Relaxed point defects in Nb5N6 (P63/mcm)

Each is one defect in a periodic cell, named by the atoms that it adds and removes. Nearby atoms may have rearranged, and its site needn't be the most stable one. Unless it was free, the lattice is the bulk crystal's, which may come from another functional.

One interstitial Cl atom (ClN36Nb30), relaxed in r2SCAN with the lattice free:
67
Lattice="-0.007 -9.0741 -0.0112 7.8619 -4.531 -0.0112 -0.0073 0.0127 10.5041" pbc="T T T"
Cl 5.442 -9.424 0.049
Nb 2.548 -7.526 0.005
Nb 5.247 -5.968 0.005
N 3.3 -9.04 1.315
N 0.911 -7.481 1.274
N 6.181 -7.376 1.315
N 3.517 -6.089 1.261
N 0.765 -4.511 1.288
N 6.026 -4.528 1.274
N 3.527 -2.916 1.288
N 0.878 -1.518 1.366
N 6.299 -10.907 1.579
Nb 4.398 -10.554 2.649
Nb 6.944 -9.084 2.649
Nb 4.389 -7.598 2.622
Nb 1.782 -5.998 2.617
Nb 4.307 -4.541 2.617
Nb 1.776 -3.073 2.62
Nb 1.697 -9.072 2.653
Nb 7.011 -6.004 2.653
Nb 7.067 -12.237 2.767
N 3.465 -9.076 3.949
N 6.131 -7.537 3.949
N 6.147 -10.644 4.038
N 0.945 -7.537 3.982
N 3.523 -6.099 3.962
N 6.058 -4.586 3.982
N 0.839 -4.549 3.959
N 3.523 -2.999 3.959
N 0.893 -1.544 3.989
Nb 2.638 -7.572 5.245
Nb 0.021 -6.076 5.242
Nb 5.242 -6.069 5.245
Nb 5.254 -3.055 5.242
Nb 0.003 -3.041 5.197
Nb 2.635 -1.522 5.197
N 4.335 -10.64 6.45
N 7.05 -9.073 6.45
N 1.734 -3 6.438
N 6.985 -12.096 6.469
N 1.808 -9.086 6.499
N 4.361 -7.551 6.519
N 1.757 -6.129 6.507
N 6.968 -6.107 6.499
N 4.432 -4.584 6.507
Nb 0.982 -4.564 7.74
Nb 3.464 -3.131 7.74
Nb 6.098 -10.558 7.761
Nb 3.54 -9.096 7.827
Nb 6.11 -7.612 7.827
Nb 3.485 -6.034 7.846
Nb 0.855 -1.479 7.819
Nb 0.855 -7.631 7.851
Nb 6.184 -4.554 7.851
N 4.208 -10.819 8.983
N 7.268 -9.052 8.983
N 6.941 -12.019 9.134
N 1.752 -3.032 9.086
N 1.799 -9.081 9.187
N 4.306 -7.454 9.19
N 1.688 -6.132 9.2
N 6.968 -6.097 9.187
N 4.469 -4.526 9.2
Nb 5.25 -11.845 10.461
Nb 7.636 -10.468 10.461
Nb 0.14 -2.913 10.465
Nb 2.456 -1.576 10.465
